Relaxed structures from a DFT study of interstitial N at the coincidence interface of Al3Sc(111) with O-terminated α-quartz SiO2(0001)

They can include metastable forms and reference structures, such as a clean host or a free molecule. Learned potentials proposed many of the starting structures, and made any amorphous part.

A periodic cell (Al60NO48Sc20Si20), relaxed in r2SCAN with the first 24 atoms held:
149
Lattice="8.6688 5.0049 0 -8.6688 5.0049 0 -0.9895 0.6145 26.0755" pbc="T T T"
Si -1.861 3.516 21.544
Si -6.321 6.066 21.567
Si 2.376 6.011 21.687
Si -1.43 8.113 21.749
O 2.099 2.583 21.96
O -2.145 4.993 22.058
O 1.904 7.372 22.425
O -1.345 9.436 22.685
O -1.459 2.54 22.798
O 2.559 5.065 23.048
O -6.461 5.19 22.994
O -0.917 7.055 22.97
Al 2.22 3.282 23.623
Al -2.137 5.674 23.707
Al 2.312 8.431 23.849
Sc 6.624 5.895 24.072
Al -0.446 3.307 24.202
Sc 0.767 5.935 24.161
Al -0.732 8.459 24.285
Al -3.807 3.241 24.42
Al 3.835 5.717 24.376
Sc -4.898 5.806 24.434
Al -7.719 5.936 24.428
Al -3.647 8.241 24.405
Sc -1.047 3.621 0.394
Al 3.35 6.051 0.432
Sc 1.849 8.508 0.443
Al 0.375 1.089 0.514
Al 1.873 3.614 0.498
Al 0.399 6.064 0.505
Al -1.081 8.593 0.48
Al -5.387 6.042 0.581
Al 6.211 6.046 0.579
Al -2.504 6.094 0.619
Sc 4.712 3.53 0.665
Al -3.928 3.574 0.653
Al -1.013 1.923 2.866
Sc 1.871 1.918 2.888
Al -5.37 4.398 2.909
Al -2.452 4.391 2.909
Al 0.413 4.413 2.871
Al 3.289 4.42 2.912
Al 6.202 4.414 2.942
Sc -1.016 6.932 2.881
Al 1.869 6.908 2.877
Sc 4.752 6.89 2.93
Al 0.427 9.426 2.867
Al -3.91 6.897 2.953
Al -6.778 5.255 5.234
Al -0.994 5.26 5.249
Sc 7.669 5.268 5.246
Al 0.448 7.765 5.233
Al -2.435 2.757 5.276
Al 0.447 2.765 5.251
Al 3.339 2.763 5.274
Sc -3.883 5.233 5.288
Sc 1.896 5.277 5.277
Al 4.783 5.255 5.314
Al 3.353 7.746 5.289
Al -2.448 7.756 5.282
Al 0.447 1.082 7.573
Sc -0.978 3.616 7.625
Al 1.904 3.639 7.617
Al -5.324 6.078 7.587
Al -2.448 6.09 7.624
Al 0.456 6.105 7.622
Al -0.986 8.619 7.584
Sc 1.904 8.58 7.584
Al -3.868 3.602 7.724
Sc 4.781 3.59 7.704
Al 3.375 6.115 7.736
Al 6.224 6.108 7.663
Al -0.856 1.845 9.867
Sc 1.929 1.988 9.858
Sc -0.984 6.955 9.915
Al 0.469 9.421 9.884
Al -5.422 4.437 9.952
Al 0.526 4.496 10.04
Al 6.387 4.524 10.001
Al -3.88 6.76 9.96
Al -2.195 4.423 10.201
Al 1.891 6.874 10.176
Sc 4.891 7.041 10.219
Al 3.344 4.486 10.255
N -2.627 3.371 11.743
Al -7.228 5.518 12.066
Al -2.573 7.533 12.136
Al 5.109 4.858 12.312
Al 2.146 3.045 12.452
Sc -4.037 4.65 12.463
Al 2.322 8.097 12.472
Al -0.107 6.761 12.607
Sc -1.289 2.191 12.743
O 0.556 3.392 13.251
O -8.664 5.429 13.3
O -3.417 6.439 13.353
O -4.918 2.995 13.593
O 5.613 6.105 13.574
O 0.913 7.972 13.689
O 3.157 3.058 13.901
O -0.509 5.674 13.912
Si 0.237 9.289 14.44
Si 0.058 4.317 14.49
Si 4.483 6.86 14.49
Si -4.401 7.087 14.49
O -1.135 3.287 15.025
O 3.405 5.765 14.983
O -5.074 5.743 15.122
O -1.121 8.721 15.087
O -7.532 4.936 15.62
O -3.519 7.807 15.625
O 1.108 4.608 15.68
O -3.484 2.562 15.762
Si 2.449 5.332 16.219
Si -6.138 5.418 16.291
Si -2.131 8.28 16.267
Si -2.086 3.106 16.355
O 2.115 6.694 17.035
O -5.556 4.177 17.125
O -2.233 4.543 17.05
O 3.172 4.269 17.191
O 6.232 4.583 17.155
O -6.295 6.714 17.249
O -1.522 7.092 17.182
O -1.473 2.025 17.386
Si -1.706 5.726 18.031
Si 2.751 7.859 17.959
Si 2.779 3.013 18.135
Si 6.971 5.611 18.149
O -0.271 5.331 18.645
O 4.122 7.341 18.63
O -0.265 9.995 18.553
O 1.501 3.424 19.019
O -4.624 7.732 19.098
O 1.691 8.254 19.101
O -2.795 5.888 19.209
O 6.041 5.783 19.465
Si 0.578 9.243 19.709
Si 0.453 4.394 19.755
Si 4.848 6.768 19.95
Si -3.769 6.801 20.12
O -0.65 3.469 20.465
O -0.391 8.257 20.539
O -7.403 5.403 20.577
O -3.197 2.941 20.828
O 1.179 5.386 20.816
O 3.746 5.993 20.85
O -4.82 5.88 20.951
O -2.869 7.727 21.117

A periodic cell (Al60NO48Sc20Si20), relaxed in r2SCAN with the first 24 atoms held:
149
Lattice="8.6688 5.0049 0 -8.6688 5.0049 0 -0.9895 0.6145 26.0755" pbc="T T T"
Si -1.861 3.516 21.544
Si -6.321 6.066 21.567
Si 2.376 6.011 21.687
Si -1.43 8.113 21.749
O 2.099 2.583 21.96
O -2.145 4.993 22.058
O 1.904 7.372 22.425
O -1.345 9.436 22.685
O -1.459 2.54 22.798
O 2.559 5.065 23.048
O -6.461 5.19 22.994
O -0.917 7.055 22.97
Al 2.22 3.282 23.623
Al -2.137 5.674 23.707
Al 2.312 8.431 23.849
Sc 6.624 5.895 24.072
Al -0.446 3.307 24.202
Sc 0.767 5.935 24.161
Al -0.732 8.459 24.285
Al -3.807 3.241 24.42
Al 3.835 5.717 24.376
Sc -4.898 5.806 24.434
Al -7.719 5.936 24.428
Al -3.647 8.241 24.405
Sc -1.062 3.591 0.396
Al 3.336 6.023 0.425
Sc 1.834 8.48 0.438
Al 0.36 1.061 0.508
Al 1.856 3.585 0.492
Al 0.381 6.035 0.496
Al -1.095 8.566 0.475
Al -3.945 3.544 0.638
Sc 4.695 3.499 0.648
Al -5.397 6.009 0.58
Al 6.197 6.019 0.568
Al -2.514 6.067 0.611
Al -1.038 1.871 2.857
Sc 1.842 1.863 2.875
Al -5.399 4.345 2.895
Al -2.474 4.341 2.895
Al 0.386 4.36 2.86
Al 3.263 4.366 2.893
Al 6.18 4.364 2.922
Al -3.935 6.845 2.929
Sc 4.724 6.841 2.901
Sc -1.039 6.88 2.871
Al 1.843 6.854 2.861
Al 0.404 9.373 2.86
Al -2.462 2.689 5.248
Al 0.41 2.692 5.245
Al 3.292 2.683 5.245
Al -6.814 5.187 5.234
Sc -3.922 5.171 5.248
Al -1.032 5.187 5.244
Sc 7.641 5.196 5.227
Al 0.421 7.693 5.222
Sc 1.856 5.194 5.251
Al 4.745 5.183 5.259
Al -2.475 7.677 5.252
Al 3.31 7.675 5.264
Al -1.016 8.5 7.543
Al 0.397 0.988 7.593
Al -3.908 3.499 7.627
Al 1.854 3.531 7.598
Sc 4.731 3.498 7.626
Al -5.343 5.989 7.584
Al -2.495 5.987 7.596
Al 0.425 6.01 7.602
Al 3.296 5.997 7.646
Al 6.194 5.998 7.592
Sc 1.888 8.508 7.611
Sc -1.031 3.514 7.655
Al 6.33 4.337 9.843
Sc 1.892 1.872 9.875
Al -3.904 6.711 9.938
Sc -1.014 6.816 9.883
Sc 4.77 6.797 9.939
Al 0.417 9.284 9.912
Al -0.986 1.714 9.974
Al -5.336 4.304 10.011
Al 0.498 4.406 10.02
Al 1.874 6.821 10.118
Al 3.343 4.353 10.194
Al -2.333 4.178 10.299
Al -7.361 5.462 12.068
Al -2.525 7.616 12.103
Al 5.28 5.002 12.194
N -2.146 4.027 12.281
Al -0.958 5.507 12.33
Al 2.167 3.019 12.422
Al 2.213 7.972 12.533
Sc -4.035 4.716 12.571
Sc -1.166 2.286 12.851
O 0.653 3.448 13.312
O -3.414 6.554 13.343
O -8.639 5.475 13.389
O -4.85 2.971 13.464
O 5.73 6.196 13.53
O 3.226 3.183 13.827
O -0.456 5.663 14.005
O 1.203 8.172 13.956
Si 4.58 6.926 14.445
Si -4.403 7.183 14.483
Si 0.184 4.342 14.601
Si 0.302 9.34 14.557
O -5.16 5.834 15.034
O 3.563 5.815 15.015
O -1.093 8.734 15.103
O -0.928 3.248 15.17
O -3.398 2.708 15.673
O 1.267 4.665 15.733
O -3.521 7.837 15.654
O -7.627 5.143 15.778
Si 2.579 5.445 16.25
Si -6.154 5.551 16.298
Si -2.121 8.336 16.272
Si -2.024 3.175 16.382
O -2.194 4.639 17.014
O 2.189 6.832 16.983
O -5.527 4.322 17.128
O 6.232 4.671 17.111
O -6.196 6.88 17.215
O -1.531 7.186 17.248
O 3.273 4.435 17.302
O -1.536 2.111 17.487
Si 2.781 7.987 17.942
Si -1.703 5.792 18.044
Si 2.833 3.137 18.166
Si 6.938 5.656 18.166
O 4.137 7.457 18.636
O -0.306 10.042 18.585
O -0.276 5.385 18.67
O 1.514 3.492 19.015
O 1.682 8.324 19.065
O -2.814 5.904 19.21
O -4.609 7.8 19.156
O 5.981 5.778 19.468
Si 0.557 9.272 19.709
Si 0.441 4.424 19.762
Si 4.825 6.804 19.94
Si -3.773 6.815 20.134
O -0.659 3.477 20.452
O -0.393 8.26 20.535
O -7.421 5.418 20.592
O 3.712 6.012 20.808
O -3.206 2.938 20.855
O 1.151 5.392 20.853
O -4.826 5.878 20.945
O -2.871 7.721 21.145

A periodic cell (Al60NO48Sc20Si20), relaxed in r2SCAN with the first 24 atoms held:
149
Lattice="8.6688 5.0049 0 -8.6688 5.0049 0 -0.9895 0.6145 26.0755" pbc="T T T"
Si -1.861 3.516 21.544
Si -6.321 6.066 21.567
Si 2.376 6.011 21.687
Si -1.43 8.113 21.749
O 2.099 2.583 21.96
O -2.145 4.993 22.058
O 1.904 7.372 22.425
O -1.345 9.436 22.685
O -1.459 2.54 22.798
O 2.559 5.065 23.048
O -6.461 5.19 22.994
O -0.917 7.055 22.97
Al 2.22 3.282 23.623
Al -2.137 5.674 23.707
Al 2.312 8.431 23.849
Sc 6.624 5.895 24.072
Al -0.446 3.307 24.202
Sc 0.767 5.935 24.161
Al -0.732 8.459 24.285
Al -3.807 3.241 24.42
Al 3.835 5.717 24.376
Sc -4.898 5.806 24.434
Al -7.719 5.936 24.428
Al -3.647 8.241 24.405
Sc -1.058 3.606 0.394
Al 3.34 6.036 0.428
Sc 1.836 8.493 0.442
Al 0.363 1.074 0.511
Al 1.859 3.6 0.498
Al 0.384 6.05 0.5
Al -1.093 8.579 0.478
Al -3.942 3.555 0.643
Al -5.397 6.023 0.581
Al 6.198 6.032 0.574
Al -2.515 6.08 0.617
Sc 4.697 3.514 0.658
Al -1.034 1.897 2.863
Sc 1.849 1.891 2.882
Al -5.393 4.372 2.902
Al -2.474 4.367 2.9
Al 0.391 4.387 2.867
Al 3.267 4.393 2.905
Al 6.182 4.389 2.934
Al -3.932 6.872 2.944
Sc -1.039 6.905 2.875
Al 1.845 6.879 2.872
Sc 4.73 6.864 2.917
Al 0.404 9.4 2.865
Al -6.809 5.221 5.232
Al -1.031 5.227 5.25
Sc 7.643 5.233 5.239
Al 0.418 7.725 5.226
Al -2.464 2.725 5.262
Al 0.413 2.728 5.251
Al 3.303 2.725 5.269
Sc -3.916 5.207 5.271
Sc 1.857 5.229 5.267
Al 4.748 5.217 5.293
Al -2.479 7.722 5.273
Al 3.317 7.708 5.273
Al 0.405 1.025 7.593
Al -3.916 3.55 7.647
Sc -1.035 3.565 7.634
Al 1.855 3.581 7.628
Al -5.362 6.047 7.582
Al -2.501 6.04 7.635
Al 0.413 6.054 7.612
Al 6.19 6.058 7.604
Sc 1.877 8.53 7.58
Al -1.004 8.563 7.564
Sc 4.744 3.565 7.692
Al 3.31 6.051 7.677
Al -0.938 1.879 9.938
Sc 1.903 1.934 9.879
Al -5.393 4.363 9.918
Al 6.394 4.428 9.946
Sc -1.017 6.888 9.913
Al 0.482 9.347 9.902
Al -3.921 6.79 9.971
Al 0.427 4.412 10.114
Sc 4.797 6.91 10.056
Al -2.399 4.376 10.185
Al 1.847 6.813 10.159
Al 3.371 4.394 10.3
N 6.547 6.005 11.168
Al -7.084 5.408 12.069
Al -2.526 7.608 12.131
Al 5.337 5.046 12.297
Al 2.438 7.992 12.437
Al 2.193 2.972 12.472
Sc -4.202 4.896 12.454
Al -0.06 6.712 12.556
Sc -1.07 1.914 12.792
O 0.615 3.274 13.311
O -8.544 5.314 13.333
O -3.376 6.555 13.372
O -4.742 3.034 13.509
O 5.761 6.171 13.71
O 1.034 7.87 13.692
O -0.472 5.597 13.832
O 3.216 3.136 13.909
Si 0.106 4.281 14.485
Si 4.576 6.937 14.525
Si -4.359 7.169 14.525
Si 0.362 9.165 14.472
O 3.468 5.855 14.981
O -1.077 3.28 15.078
O -5.02 5.795 15.123
O -1.013 8.624 15.103
O 1.164 4.665 15.643
O -7.43 4.858 15.64
O -3.473 7.86 15.671
O -3.473 2.672 15.818
Si 2.491 5.402 16.198
Si -6.072 5.449 16.303
Si -2.072 8.33 16.289
Si -2.054 3.185 16.391
O -2.19 4.654 17.017
O 2.141 6.777 16.991
O 6.308 4.707 17.062
O -5.476 4.259 17.201
O 3.189 4.342 17.2
O -6.284 6.781 17.201
O -1.506 7.197 17.291
O -1.472 2.135 17.474
Si 2.773 7.908 17.962
Si 2.796 3.062 18.118
Si -1.684 5.785 18.062
Si 6.99 5.676 18.153
O 4.117 7.344 18.642
O -0.259 10.038 18.56
O -0.252 5.356 18.658
O 1.516 3.445 19.014
O -4.608 7.746 19.074
O 1.681 8.276 19.083
O -2.786 5.891 19.232
O 6.026 5.767 19.454
Si 0.571 9.257 19.707
Si 0.458 4.399 19.758
Si 4.847 6.761 19.953
Si -3.771 6.816 20.118
O -0.649 3.473 20.461
O -0.4 8.264 20.529
O -7.408 5.405 20.586
O -3.192 2.931 20.828
O 1.176 5.386 20.826
O -4.826 5.891 20.937
O 3.746 5.985 20.851
O -2.875 7.738 21.122

A periodic cell (Al60NO48Sc20Si20), relaxed in r2SCAN with the first 24 atoms held:
149
Lattice="8.6688 5.0049 0 -8.6688 5.0049 0 -0.9895 0.6145 26.0755" pbc="T T T"
Si -1.861 3.516 21.544
Si -6.321 6.066 21.567
Si 2.376 6.011 21.687
Si -1.43 8.113 21.749
O 2.099 2.583 21.96
O -2.145 4.993 22.058
O 1.904 7.372 22.425
O -1.345 9.436 22.685
O -1.459 2.54 22.798
O 2.559 5.065 23.048
O -6.461 5.19 22.994
O -0.917 7.055 22.97
Al 2.22 3.282 23.623
Al -2.137 5.674 23.707
Al 2.312 8.431 23.849
Sc 6.624 5.895 24.072
Al -0.446 3.307 24.202
Sc 0.767 5.935 24.161
Al -0.732 8.459 24.285
Al -3.807 3.241 24.42
Al 3.835 5.717 24.376
Sc -4.898 5.806 24.434
Al -7.719 5.936 24.428
Al -3.647 8.241 24.405
Sc -1.071 3.583 0.393
Al 3.325 6.014 0.425
Sc 1.823 8.473 0.437
Al 0.349 1.052 0.507
Al 1.845 3.578 0.49
Al 0.368 6.029 0.492
Al -1.106 8.559 0.475
Al -3.959 3.532 0.631
Sc 4.682 3.491 0.648
Al -5.408 6 0.581
Al 6.187 6.012 0.569
Al -2.526 6.059 0.612
Al -1.059 1.855 2.86
Sc 1.825 1.853 2.873
Al -5.417 4.335 2.887
Al -2.497 4.326 2.887
Al 0.371 4.348 2.851
Al 3.248 4.356 2.894
Al 6.161 4.352 2.925
Al -3.953 6.839 2.931
Al 1.82 6.844 2.863
Sc 4.703 6.829 2.899
Sc -1.061 6.864 2.869
Al 0.38 9.361 2.86
Al 0.38 2.672 5.234
Al -6.844 5.168 5.225
Sc -3.951 5.153 5.241
Al -1.063 5.162 5.228
Sc 1.83 5.174 5.238
Sc 7.607 5.173 5.236
Al 0.384 7.674 5.22
Al -2.507 2.661 5.253
Al 3.274 2.669 5.254
Al 4.718 5.165 5.269
Al -2.508 7.666 5.257
Al 3.279 7.659 5.257
Al 0.358 0.975 7.586
Al -3.956 3.488 7.625
Sc -1.056 3.497 7.611
Al 1.834 3.505 7.594
Al -5.389 5.981 7.561
Al -2.537 5.96 7.579
Al 0.397 5.98 7.563
Al 3.292 5.998 7.623
Al 6.142 5.992 7.618
Al -1.066 8.494 7.575
Sc 1.818 8.48 7.589
Sc 4.717 3.491 7.677
Sc 1.854 1.836 9.843
Sc -1.026 6.729 9.809
Al -1.081 1.812 9.924
Al -5.44 4.28 9.913
Al -3.935 6.707 9.935
Al 0.351 9.314 9.935
Sc 4.674 6.825 10.002
Al -2.472 4.242 10.113
Al 0.395 4.298 10.09
Al 3.229 4.34 10.147
Al 6.216 4.283 10.134
Al 1.799 6.749 10.087
Al -7.054 5.365 12.094
Al -2.296 7.289 12.085
N -2.519 9.094 12.099
Al 2.241 2.927 12.402
Sc -4.219 4.865 12.398
Al 0.143 6.471 12.4
Al 2.482 7.919 12.405
Sc 7.175 5.757 12.519
Al 4.493 4.726 12.558
O -8.427 5.152 13.374
O -3.229 6.438 13.4
O -4.759 3.129 13.567
O 3.73 3.369 13.576
O -0.298 5.322 13.61
O 5.398 6.011 13.602
O 1.141 3.128 13.721
O 1.121 7.718 13.691
Si 0.25 4.155 14.539
Si 4.494 6.973 14.546
Si -4.2 7.203 14.456
Si 0.476 8.998 14.499
O -5.163 6.026 15.017
O 3.336 5.957 15.046
O -0.932 8.513 15.114
O -0.97 3.254 15.159
O -7.357 4.743 15.667
O -3.402 7.855 15.67
O -3.393 2.621 15.784
O 1.037 4.839 15.804
Si -6.066 5.514 16.275
Si 2.404 5.507 16.3
Si -2 8.319 16.311
Si -1.998 3.185 16.39
O -2.207 4.661 17.004
O 6.372 4.73 17.01
O 2.134 6.893 17.094
O -5.361 4.357 17.157
O 3.158 4.397 17.221
O -6.318 6.818 17.2
O -1.496 7.202 17.35
O -1.479 2.165 17.537
Si 2.841 8.043 17.982
Si 2.79 3.092 18.122
Si -1.686 5.762 18.07
Si 6.989 5.689 18.155
O 4.174 7.436 18.641
O -0.27 10.045 18.576
O -0.257 5.338 18.67
O -4.592 7.748 19.043
O 1.532 3.45 19.051
O 1.777 8.439 19.117
O -2.794 5.865 19.238
O 5.988 5.738 19.431
Si 0.57 9.298 19.734
Si 0.456 4.395 19.777
Si 4.846 6.77 19.942
Si -3.772 6.814 20.101
O -0.651 3.461 20.465
O -0.379 8.263 20.536
O -7.474 5.462 20.633
O 1.157 5.389 20.849
O 3.717 5.995 20.807
O -3.189 2.907 20.853
O -4.842 5.89 20.908
O -2.87 7.733 21.107

A periodic cell (Al60O48Sc20Si20), relaxed in r2SCAN with the first 24 atoms held:
148
Lattice="8.6688 5.0049 0 -8.6688 5.0049 0 -0.9895 0.6145 26.0755" pbc="T T T"
Si -1.861 3.516 21.544
Si -6.321 6.066 21.567
Si 2.376 6.011 21.687
Si -1.43 8.113 21.749
O 2.099 2.583 21.96
O -2.145 4.993 22.058
O 1.904 7.372 22.425
O -1.345 9.436 22.685
O -1.459 2.54 22.798
O 2.559 5.065 23.048
O -6.461 5.19 22.994
O -0.917 7.055 22.97
Al 2.22 3.282 23.623
Al -2.137 5.674 23.707
Al 2.312 8.431 23.849
Sc 6.624 5.895 24.072
Al -0.446 3.307 24.202
Sc 0.767 5.935 24.161
Al -0.732 8.459 24.285
Al -3.807 3.241 24.42
Al 3.835 5.717 24.376
Sc -4.898 5.806 24.434
Al -7.719 5.936 24.428
Al -3.647 8.241 24.405
Sc -1.08 3.596 0.392
Al 3.316 6.027 0.423
Sc 1.813 8.484 0.441
Al 0.34 1.062 0.505
Al 1.834 3.59 0.494
Al 0.359 6.04 0.493
Al -1.117 8.568 0.475
Al -3.97 3.541 0.633
Sc 4.669 3.499 0.645
Al -5.417 6.009 0.58
Al 6.175 6.021 0.569
Al -2.539 6.069 0.616
Al -1.078 1.872 2.854
Sc 1.805 1.868 2.872
Al -5.438 4.35 2.894
Al -2.519 4.343 2.892
Al 0.352 4.366 2.854
Al 3.226 4.372 2.891
Al 6.139 4.367 2.921
Sc 4.683 6.846 2.905
Al -3.973 6.852 2.929
Sc -1.08 6.881 2.875
Al 1.8 6.861 2.866
Al 0.362 9.378 2.862
Al -2.534 2.686 5.249
Al 0.35 2.693 5.232
Al 3.24 2.688 5.245
Al -6.875 5.187 5.234
Sc -3.98 5.177 5.249
Al -1.09 5.189 5.239
Sc 1.802 5.199 5.243
Sc 7.579 5.196 5.227
Al 0.363 7.699 5.227
Al 4.69 5.196 5.271
Al -2.535 7.686 5.252
Al 3.246 7.686 5.266
Al 0.299 0.996 7.592
Al -3.991 3.498 7.628
Sc -1.09 3.518 7.598
Al 1.782 3.524 7.591
Sc 4.658 3.501 7.629
Al -5.427 5.991 7.571
Al -2.574 5.981 7.605
Al 0.35 6.005 7.591
Al 3.251 6.024 7.639
Al 6.112 6.017 7.61
Al -1.109 8.521 7.566
Sc 1.773 8.503 7.628
Sc 1.8 1.843 9.845
Al -5.446 4.314 9.93
Al 6.109 4.329 9.909
Sc -1.067 6.833 9.866
Al -1.108 1.885 9.986
Al -2.504 4.302 10.032
Al -3.972 6.8 9.98
Sc 4.674 6.83 10.042
Al 0.323 9.366 9.984
Al 0.366 4.342 10.058
Al 3.179 4.346 10.111
Al 1.766 6.768 10.172
Al -6.988 5.392 12.145
Al -2.382 7.503 12.128
Sc 7.247 5.281 12.337
Al 2.233 2.968 12.375
Al 4.6 4.493 12.399
Sc -4.102 4.807 12.388
Al 2.505 7.934 12.443
Al 0.056 6.633 12.536
O -4.615 2.973 13.43
O -8.371 5.163 13.427
O 5.489 5.791 13.436
O -3.243 6.407 13.385
O 1.093 3.329 13.589
O 3.695 3.323 13.564
O -0.424 5.462 13.711
O 1.176 7.745 13.766
Si 4.64 6.802 14.407
Si -4.205 7.176 14.442
Si 0.241 4.268 14.532
Si 0.518 9.029 14.575
O 3.457 5.87 14.988
O -5.15 6.008 15.046
O -0.857 3.287 15.221
O -0.892 8.546 15.178
O -3.256 2.493 15.631
O -3.394 7.865 15.626
O -7.326 4.756 15.751
O 1.109 4.906 15.76
Si -6.027 5.531 16.328
Si 2.495 5.524 16.252
Si -2.007 8.288 16.319
Si -1.953 3.125 16.368
O -2.259 4.569 17.029
O 2.239 6.94 16.996
O 6.338 4.662 17.077
O -5.301 4.393 17.217
O 3.187 4.426 17.236
O -6.291 6.849 17.219
O -1.526 7.12 17.308
O -1.466 2.101 17.524
Si 2.888 8.044 17.975
Si 2.814 3.125 18.135
Si -1.718 5.699 18.057
Si 6.995 5.644 18.175
O 4.206 7.409 18.636
O -0.256 10.002 18.575
O -0.276 5.304 18.654
O 1.553 3.467 19.066
O -4.572 7.766 19.056
O 1.786 8.386 19.099
O -2.807 5.843 19.238
O 6.019 5.728 19.471
Si 0.593 9.262 19.729
Si 0.456 4.396 19.777
Si 4.862 6.757 19.953
Si -3.767 6.81 20.102
O -0.644 3.457 20.473
O -0.362 8.247 20.548
O -7.447 5.435 20.616
O 1.15 5.4 20.846
O 3.72 5.992 20.812
O -3.192 2.908 20.86
O -4.837 5.896 20.918
O -2.862 7.728 21.105

A periodic cell (Al60NO48Sc20Si20), relaxed in r2SCAN with the first 24 atoms held:
149
Lattice="8.6688 5.0049 0 -8.6688 5.0049 0 -0.9895 0.6145 26.0755" pbc="T T T"
Si -1.861 3.516 21.544
Si -6.321 6.066 21.567
Si 2.376 6.011 21.687
Si -1.43 8.113 21.749
O 2.099 2.583 21.96
O -2.145 4.993 22.058
O 1.904 7.372 22.425
O -1.345 9.436 22.685
O -1.459 2.54 22.798
O 2.559 5.065 23.048
O -6.461 5.19 22.994
O -0.917 7.055 22.97
Al 2.22 3.282 23.623
Al -2.137 5.674 23.707
Al 2.312 8.431 23.849
Sc 6.624 5.895 24.072
Al -0.446 3.307 24.202
Sc 0.767 5.935 24.161
Al -0.732 8.459 24.285
Al -3.807 3.241 24.42
Al 3.835 5.717 24.376
Sc -4.898 5.806 24.434
Al -7.719 5.936 24.428
Al -3.647 8.241 24.405
Sc -1.05 3.601 0.385
Al 3.344 6.03 0.425
Sc 1.845 8.488 0.435
Al 0.367 1.068 0.507
Al 1.868 3.594 0.489
Al 0.393 6.045 0.497
Al -1.087 8.574 0.476
Sc 4.705 3.507 0.649
Al -3.933 3.555 0.641
Al -5.39 6.017 0.579
Al 6.207 6.025 0.566
Al -2.504 6.074 0.611
Al -1.023 1.883 2.845
Sc 1.862 1.88 2.872
Al -5.377 4.362 2.896
Al -2.46 4.354 2.894
Al 0.406 4.377 2.851
Al 3.281 4.382 2.893
Al 6.194 4.376 2.921
Al -3.917 6.858 2.935
Sc -1.022 6.895 2.878
Al 1.859 6.872 2.861
Sc 4.74 6.853 2.9
Al 0.42 9.389 2.857
Al -2.449 2.703 5.229
Al 0.431 2.712 5.221
Al 3.325 2.705 5.248
Al -6.791 5.207 5.224
Al -1.008 5.214 5.24
Sc 7.659 5.21 5.225
Al 0.436 7.711 5.229
Al 3.335 7.7 5.249
Sc -3.887 5.195 5.274
Sc 1.875 5.22 5.25
Al 4.77 5.2 5.264
Al -2.452 7.702 5.271
Al 0.427 1.026 7.561
Al -3.882 3.538 7.636
Sc -1.018 3.532 7.561
Al 1.874 3.545 7.579
Sc 4.752 3.53 7.643
Al -5.322 6.021 7.577
Al 3.363 6.036 7.619
Al 6.236 6.016 7.6
Al -0.997 8.512 7.586
Sc 1.897 8.526 7.564
Al -2.425 6.03 7.68
Al 0.456 6.028 7.662
Al 0.429 9.465 9.832
Al -0.958 1.847 9.915
Sc 1.934 1.906 9.865
Al -5.392 4.31 9.934
Al 0.475 4.295 9.926
Al 6.369 4.369 9.912
Al -3.836 6.777 9.962
Al 1.983 6.763 10.014
Sc 4.856 6.88 9.961
Sc -0.835 6.858 10.118
Al 3.355 4.397 10.185
Al -2.315 4.316 10.271
N 1.035 6.87 11.614
Al -7.178 5.478 12.086
Al 5.18 4.975 12.194
Al -2.607 7.591 12.193
Al 2.162 3.083 12.426
Sc -4.342 4.817 12.464
Al 2.148 8.033 12.54
Sc -1.036 2.14 12.78
Al -0.247 6.896 12.932
O 0.57 3.508 13.227
O -8.618 5.499 13.404
O -3.531 6.493 13.352
O -4.951 2.96 13.479
O 5.717 6.266 13.455
O 3.098 3.121 13.926
O 0.875 8.051 13.941
O -0.614 5.69 14.127
Si 4.548 6.918 14.408
Si 0.101 4.349 14.548
Si -4.468 7.148 14.513
Si 0.217 9.393 14.602
O 3.56 5.773 14.975
O -0.996 3.224 15.09
O -5.137 5.787 15.125
O -1.196 8.907 15.193
O -3.558 7.837 15.645
O -3.446 2.689 15.654
O 1.231 4.646 15.652
O -7.581 5.056 15.783
Si 2.555 5.39 16.197
Si -2.051 3.116 16.346
Si -2.192 8.324 16.323
Si -6.136 5.496 16.36
O -2.184 4.552 17.041
O 2.192 6.78 16.951
O -5.52 4.263 17.181
O 3.226 4.365 17.243
O -1.535 7.114 17.169
O 6.134 4.56 17.286
O -6.24 6.81 17.284
O -1.543 2 17.39
Si -1.71 5.752 18.025
Si 2.778 7.907 17.952
Si 2.81 3.107 18.173
Si 6.938 5.61 18.199
O 4.136 7.365 18.632
O -0.285 10.004 18.564
O -0.28 5.386 18.668
O 1.502 3.491 19.019
O 1.677 8.252 19.073
O -2.828 5.91 19.178
O -4.617 7.806 19.153
O 6.056 5.819 19.538
Si 0.574 9.241 19.705
Si 0.435 4.428 19.764
Si 4.841 6.795 19.968
Si -3.774 6.816 20.126
O -0.667 3.476 20.444
O -0.391 8.254 20.538
O -7.396 5.396 20.572
O 1.155 5.397 20.845
O 3.729 5.997 20.832
O -3.224 2.968 20.856
O -4.823 5.884 20.943
O -2.865 7.72 21.128
